Relaxed structures from a DFT study of an O vacancy near the interface of amorphous HfO2 on amorphous InGaZn4O7

They can include metastable forms and reference structures, such as a clean host or a free molecule. Learned potentials proposed many of the starting structures, and made any amorphous part.

A periodic cell (Ga22Hf80In22O313Zn88), relaxed in HSE06:
525
Lattice="11 11 0 -11 11 0 0 0 26.5684" pbc="T T T"
O -6.606 8.617 0.127
O 4.402 8.618 0.099
O -0.045 7.114 0.547
O -0.052 18.111 0.548
O 2.958 6.483 0.636
O 2.95 17.483 0.645
In 1.468 13.511 0.849
In 1.478 2.515 0.855
O -4.222 8.966 0.908
O 6.79 8.97 0.887
O -1.283 9.496 0.881
O -1.275 20.494 0.88
Zn 0.159 10.788 1.046
Zn -3.653 7.097 1.102
Zn -3.655 18.099 1.098
Zn 0.171 21.786 1.05
O -4.834 5.544 1.311
O -4.829 16.542 1.313
Zn -8.138 8.375 1.424
Zn 2.861 8.382 1.378
Zn -5.108 12.795 1.43
Zn 5.906 12.791 1.409
O 1.307 4.482 1.469
O -9.133 9.969 1.512
O 1.865 9.971 1.487
O -5.841 10.978 1.521
O 5.16 10.978 1.494
O 1.293 15.474 1.456
In -3.014 10.509 1.566
In 7.996 10.511 1.551
Zn 4.413 6.013 1.942
O -0.126 1.586 2.017
O -0.137 12.583 2.022
Zn 4.418 17.03 1.96
Zn -0.821 7.917 2.186
Zn -7.678 11.069 2.19
Zn 3.324 11.069 2.164
Zn -0.833 18.909 2.186
O -3.186 12.429 2.288
O 7.824 12.429 2.272
Zn -5.457 9.148 2.488
Zn 5.555 9.174 2.46
O -8.373 12.875 2.487
O 2.62 12.867 2.475
O -5.614 14.242 2.589
O 5.398 14.219 2.585
O -2.108 4.117 2.683
Zn -4.089 4.364 2.696
O -2.112 15.113 2.715
Zn -4.09 15.374 2.714
Ga -1.695 2.358 2.754
O -2.564 7.235 2.781
O 4.255 7.83 2.814
Ga -1.701 13.353 2.773
O -2.574 18.227 2.787
O -6.765 7.815 2.866
Zn 1.479 5.179 3.224
Zn 1.473 16.172 3.201
O 3.459 5.458 3.624
O -3.948 9.949 3.573
O 7.057 9.953 3.562
O 3.455 16.428 3.609
Zn 0.986 1.852 3.73
O 0.114 6.501 3.673
Zn 0.984 12.845 3.727
In -7.265 14.223 3.749
In 3.735 14.214 3.729
O 0.107 17.487 3.678
O -0.725 9.16 3.93
O -0.745 20.15 3.932
O -7.027 10.576 4.044
O 3.985 10.569 4.01
In -1.961 5.692 4.125
In -1.964 16.695 4.152
O 1.731 3.539 4.446
Zn 8.199 8.636 4.404
Zn -2.783 8.651 4.409
Zn -5.222 11.212 4.401
Zn 5.782 11.214 4.398
O 1.726 14.535 4.426
O -1.043 1.872 4.49
Ga 3.699 7.128 4.506
O -1.038 12.868 4.507
O -3.919 4.875 4.616
O 2.21 8.336 4.624
O -3.924 15.883 4.638
Ga 3.631 18.065 4.577
O 2.18 19.338 4.594
Zn -0.86 10.93 4.735
Zn 10.134 10.932 4.712
Ga 0.415 7.936 4.793
Ga 0.393 18.931 4.794
O -5.987 13.075 5.043
O 5.005 13.075 5.04
O -9.736 11.299 5.103
O 1.279 11.304 5.118
Ga -8.283 10.019 5.191
Ga 2.742 10.036 5.187
Zn -4.644 14.369 5.508
Zn 6.353 14.366 5.494
O -2.732 7.182 5.668
O -5.959 7.393 5.703
O 5.061 7.411 5.685
O -2.715 18.184 5.688
Zn 1.01 4.644 5.95
O -0.983 4.938 5.863
Zn 1.04 15.681 5.904
O -0.966 15.952 5.891
Zn -1.452 3.042 6.091
Zn -4.482 6.145 6.076
O -2.091 10.431 6.136
O 8.913 10.456 6.128
Zn -1.439 14.049 6.106
Zn -4.48 17.151 6.109
O 2.363 17.071 6.296
O 2.269 6.025 6.413
O -4.998 10.843 6.39
O 6.02 10.862 6.385
O 0.049 7.935 6.585
O 0.077 18.916 6.597
Ga 1.181 1.312 6.676
Ga 1.186 12.342 6.676
O -3.24 13.418 6.743
O 7.757 13.43 6.745
Zn -5.65 8.98 6.77
Zn 5.351 8.996 6.776
Zn -6.344 12.3 6.771
Zn 4.664 12.303 6.773
O 0.426 2.94 6.944
O -7.746 9.477 6.91
O 3.34 9.567 6.891
O 0.462 13.989 6.921
O -5.662 15.521 6.902
O 5.371 15.521 6.894
Ga -3.324 11.508 6.953
Ga 7.682 11.524 6.956
In -1.546 6.559 7.324
Zn -0.814 9.579 7.391
O -8.15 12.106 7.422
O 2.851 12.157 7.435
In -1.542 17.54 7.373
Zn -0.846 20.547 7.351
Zn 3.671 5.267 7.513
Zn 3.716 16.302 7.49
Zn 1.898 7.557 7.643
Zn 1.99 18.639 7.567
O -10.803 11.193 7.755
O 0.129 11.304 7.765
O -3.361 5.527 8.004
O -3.386 16.524 8.01
O -4.655 8.341 8.368
O 6.324 8.34 8.374
In -4.448 14.663 8.432
In 6.583 14.667 8.43
Ga -8.375 10.417 8.506
Ga 2.667 10.448 8.479
O -5.771 13.019 8.502
O 5.251 13.025 8.506
Zn 0.615 3.845 8.747
O -0.323 5.555 8.733
Zn 0.681 14.928 8.681
O -1.661 19.372 8.718
O -1.607 8.391 8.767
O 1.462 9.07 8.842
O -3.316 11.252 8.758
O 7.711 11.267 8.762
O -0.333 16.572 8.825
O 2.583 4.114 8.948
O 3.479 6.876 8.894
O 2.639 15.155 8.899
O 3.52 17.884 8.86
O 1.486 19.992 8.941
Zn -7.691 13.326 9.221
Zn 3.329 13.355 9.21
Ga 0.255 0.841 9.49
Zn 4.622 8.334 9.485
Zn -6.364 8.354 9.478
Ga 0.274 11.96 9.499
In -4.258 6.464 9.616
O -6.808 10.241 9.604
O 4.197 10.24 9.612
Zn -5.263 11.528 9.609
Zn 5.739 11.531 9.609
In -4.244 17.445 9.657
O -0.333 2.515 9.821
In -3.297 9.342 9.816
In 7.673 9.342 9.806
O -8.943 11.747 9.856
O 2.07 11.751 9.853
O -0.209 13.654 9.852
O -5.649 15.891 10.05
O 5.358 15.908 10.041
In -0.07 8.961 10.301
In -0.159 19.754 10.251
O 10.152 10.751 10.39
O -0.887 10.903 10.388
Zn -2.751 12.332 10.444
Zn 8.247 12.362 10.439
O -3.661 14.088 10.386
O 7.365 14.134 10.409
In 3.304 5.494 10.476
Ga -0.723 5.934 10.46
In 3.308 16.516 10.455
Ga -0.678 16.607 10.636
O -2.565 6.136 10.886
O -4.929 7.991 10.867
O 6.054 7.983 10.874
O -2.571 17.055 10.929
O 0.514 7.14 11.067
O -4.103 10.981 11.099
O 6.895 10.982 11.088
O -6.928 13.08 11.055
O 4.058 13.122 11.053
O 0.458 18.007 11.191
Zn -5.438 14.337 11.37
Zn 5.567 14.363 11.369
O -2.057 8.897 11.501
In -7.647 10.978 11.55
In 3.333 10.989 11.536
O -2.097 19.826 11.477
Zn -2.573 4.284 11.629
Zn -2.555 15.19 11.592
O -0.571 4.551 11.695
Zn -0.241 2.616 11.777
Zn -0.288 13.913 11.789
O 1.585 9.821 11.939
O -9.354 9.832 12.007
O 2.303 4.604 12.102
O 3.705 6.923 12.074
O 2.225 15.645 12.067
O 3.709 17.914 12.071
Zn 2.048 7.965 12.168
Zn 9.458 10.578 12.22
Zn -1.542 10.668 12.245
Zn 2.058 18.983 12.169
O 9.08 12.57 12.281
O -1.905 12.658 12.277
Zn -8.25 13.669 12.412
Zn 2.699 13.697 12.371
Zn -2.685 18.34 12.54
Zn -2.693 7.41 12.551
Ga -5.831 7.951 12.574
Ga 5.159 7.957 12.591
O -6.27 9.738 12.603
O 4.711 9.752 12.596
Zn 6.378 10.786 12.94
O 0.949 12.935 12.925
O 1.023 1.847 12.983
Zn -4.618 10.791 12.953
Zn 0.553 5.449 13.072
Zn 0.542 16.552 13.062
O -5.845 15.016 13.175
O 5.124 15.041 13.166
O -4.455 7.042 13.427
O 6.55 7.04 13.427
O -2.827 4.097 13.548
O -7.252 11.946 13.473
O 3.66 11.946 13.456
O -2.794 15.116 13.525
Zn 3.488 5.105 13.64
Zn 3.455 16.129 13.62
Zn -9.934 10.864 13.708
Zn 1.057 10.888 13.682
O 1.387 7.123 13.776
O -4.439 12.628 13.794
O 6.513 12.634 13.753
Ga 8.253 13.266 13.837
O 1.427 18.18 13.807
O -1.45 6.667 13.884
O -0.794 9.989 13.878
Ga -2.715 13.287 13.863
O -1.387 17.643 13.853
O -0.793 20.975 13.882
Zn -4.512 5.095 13.969
Zn -4.49 16.097 13.951
Zn -0.254 8.132 14.332
O -3.828 9.599 14.296
O 7.163 9.606 14.292
O 2.963 3.2 14.413
O 2.931 14.222 14.373
Zn -0.241 19.142 14.356
O -0.075 4.274 14.638
Zn -6.917 10.273 14.622
Zn 4.071 10.269 14.603
O -0.075 15.304 14.567
O -6.481 8.216 14.745
O 4.519 8.2 14.714
Hf -6.179 13.244 14.686
Hf 4.778 13.248 14.657
O 2.187 9.718 14.884
Hf 1.111 13.706 14.946
Hf 1.136 2.702 14.986
O -8.801 9.754 14.951
O -1.676 12.547 15.185
O 9.279 12.528 15.167
Hf -1.723 5.268 15.353
O 3.102 5.761 15.448
Hf 2.576 7.717 15.417
Hf -2.252 10.335 15.376
Hf 8.744 10.337 15.371
Hf -1.717 16.271 15.353
O 3.094 16.765 15.448
Hf -4.489 7.856 15.533
Hf 6.513 7.854 15.521
O 0.998 11.858 15.543
Hf 2.593 18.732 15.457
O -3.736 5.9 15.608
O -10.048 11.876 15.61
O -3.719 16.901 15.599
O -6.216 11.708 16.032
O 4.768 11.698 15.997
O -5.895 14.783 16.044
O 5.078 14.764 16.03
O -2.52 8.358 16.114
O -2.512 19.338 16.088
O -2.809 3.772 16.23
O 0.647 7.953 16.157
O -2.8 14.767 16.217
O 0.651 18.965 16.18
O -3.454 11.474 16.547
O 7.535 11.466 16.548
O -0.74 10.01 16.615
O -0.762 21.007 16.631
O 1.824 3.325 16.811
Hf 1.314 10.282 16.844
O 1.795 14.325 16.781
Hf -9.7 10.292 16.879
O -5.61 6.582 17.017
O 5.4 6.579 17.009
O -5.119 9.111 17.017
O 5.876 9.112 16.998
Hf 3.383 4.633 17.127
O -1.178 6.04 17.131
Hf 3.367 15.623 17.117
O -1.17 17.032 17.128
O -8.098 8.777 17.232
O 2.906 8.772 17.183
Hf -2.27 13.078 17.224
Hf 8.726 13.077 17.213
Hf -4.413 4.715 17.367
Hf -4.405 15.72 17.366
Hf -0.897 8.048 17.466
Hf -0.906 19.045 17.468
Hf -5.144 11.077 17.671
Hf 5.845 11.08 17.655
O -0.759 3.518 18.047
O 1.934 11.716 18.044
O -9.062 11.715 18.085
O -0.759 14.517 18.052
Hf -6.514 7.934 18.197
Hf 4.482 7.933 18.177
O -0.857 1.044 18.296
O 2.985 6.231 18.316
O -0.85 12.041 18.291
O -3.755 13.873 18.325
O 7.234 13.852 18.318
O 2.979 17.223 18.311
Hf 0.899 2.315 18.513
Hf 0.901 13.314 18.501
O -6.114 15.269 18.498
O 4.876 15.258 18.487
O 0.331 9.407 18.639
O -3.327 5.792 18.729
O -3.317 16.814 18.737
O 0.309 20.408 18.656
O -2.246 8.672 18.919
O -2.262 19.667 18.91
O -6.252 9.886 18.977
O 4.732 9.882 18.956
O -3.5 11.299 19.007
O 7.487 11.281 19.007
O 2.319 3.805 19.207
Hf -1.461 5.092 19.181
O -5.906 12.492 19.214
O 5.083 12.484 19.202
O 2.318 14.799 19.186
Hf -1.453 16.095 19.189
O 0.315 6.877 19.337
O 0.312 17.873 19.337
Hf -1.635 10.612 19.565
Hf 9.357 10.605 19.563
O -5.354 7.432 19.842
O 5.634 7.427 19.828
Hf 1.849 5.682 20.077
Hf -6.816 14.231 20.085
Hf 4.181 14.224 20.079
Hf 1.856 16.681 20.067
Hf -3.334 7.705 20.306
Hf 7.66 7.684 20.289
Hf -3.798 12.985 20.318
Hf 7.199 12.976 20.305
O -2.356 3.622 20.366
Hf 1.063 8.762 20.363
O -2.351 14.628 20.375
Hf 1.067 19.766 20.371
O 0.622 2.001 20.518
Hf 4.351 10.965 20.548
O 0.63 12.995 20.508
O 2.753 7.569 20.622
O -8.605 10.308 20.566
O 2.393 10.306 20.558
Hf -6.648 10.974 20.558
O 2.764 18.569 20.612
O -0.064 4.677 20.72
O -0.054 15.672 20.719
O -2.018 12.12 20.845
O 8.975 12.114 20.843
O -2.021 6.4 20.917
O -2.013 17.398 20.919
O -0.126 10.335 21.05
O -5.108 14.413 21.105
O 5.891 14.406 21.097
O -0.125 21.338 21.053
O 3.566 4.992 21.184
O -7.677 12.667 21.174
O 3.326 12.659 21.171
O 3.559 15.978 21.178
O -2.648 9.514 21.286
O 8.352 9.507 21.282
O -4.843 11.515 21.429
O 6.153 11.512 21.422
Hf -1 2.729 21.568
Hf -0.985 13.73 21.563
Hf -6.309 7.396 21.672
Hf 4.689 7.382 21.663
Hf -9.425 11.712 21.832
Hf 1.578 11.706 21.829
O -6.293 9.45 21.9
O 4.712 9.439 21.885
O -0.052 7.984 22.063
O -0.048 18.985 22.064
O -4.292 7.993 22.167
O 6.71 7.978 22.15
O 1.398 5.941 22.305
O 1.401 16.946 22.304
Hf -0.777 5.888 22.446
Hf -0.772 16.887 22.447
O -5.264 5.887 22.635
O 5.738 5.883 22.64
Hf -4.416 10.047 22.727
Hf 6.595 10.033 22.704
O -3.157 13.53 22.662
O 7.849 13.534 22.658
Hf -1.12 9.86 22.845
Hf -1.118 20.859 22.844
O -0.158 1.158 22.942
O -0.156 12.159 22.935
O 1.738 3.268 22.981
O -9.371 9.724 23.003
O 1.627 9.724 23.002
O 1.74 14.271 22.977
Hf -4.461 15.068 22.964
Hf 6.538 15.071 22.954
Hf 2.958 4.691 23.135
Hf 2.959 15.695 23.132
O -0.703 3.943 23.186
O -0.7 14.942 23.183
O -2.728 5.494 23.419
O 3.557 7.269 23.35
O -2.725 16.489 23.42
O 3.557 18.271 23.355
Hf 1.528 7.71 23.456
O 8.28 10.884 23.549
Hf 1.529 18.712 23.461
O -2.718 10.886 23.556
O -6.38 14.487 23.631
O 4.621 14.489 23.624
O -2.171 8.276 23.791
O -8.639 11.997 23.775
O 2.355 11.997 23.773
O -2.169 19.272 23.787
Hf -3.89 7.077 24.095
Hf -3.887 18.075 24.088
O -5.271 11.591 24.228
O 5.729 11.595 24.223
Hf 0.541 2.47 24.489
O -0.042 6.723 24.472
O -4.952 8.89 24.503
O 6.057 8.89 24.483
Hf 0.544 13.47 24.484
O -0.04 17.722 24.475
Hf -3.244 12.508 24.647
Hf 7.754 12.51 24.635
O -0.217 9.665 24.734
O -0.216 20.662 24.733
Hf 4.056 12.89 24.843
Zn -1.862 4.14 24.878
O 2.458 5.677 24.857
Hf -6.943 12.888 24.851
O 7.179 14.581 24.948
Zn -1.859 15.14 24.877
O 2.459 16.68 24.858
Hf -9.16 10.437 24.989
Hf 1.84 10.436 24.989
O -3.817 14.578 24.956
O -1.461 2.104 25.093
O -1.458 13.101 25.093
O -5.405 6.124 25.248
O 5.599 6.119 25.247
O 2.152 8.416 25.269
O 2.154 19.419 25.273
Hf 3.911 7.161 25.449
Hf -7.094 7.166 25.464
O 2.398 2.898 25.604
Hf -1.148 8.095 25.64
O 2.397 13.897 25.6
Hf -1.15 19.094 25.64
O -0.012 4.108 25.732
O -7.334 11.025 25.746
O 3.666 11.026 25.736
O -0.012 15.108 25.724
O -2.806 6.993 25.905
O -2.806 17.99 25.902
O 0.818 0.88 26.045
Hf 5.564 10.189 26.038
O 0.816 11.88 26.044
Hf -5.442 10.184 26.062
Zn 5.907 15.404 26.248
O -3.715 11.381 26.306
O 7.288 11.387 26.297
Zn -5.086 15.4 26.254
Hf 1.092 5.639 26.398
O -5.882 13.598 26.368
O 5.115 13.603 26.36
Hf 1.089 16.641 26.393
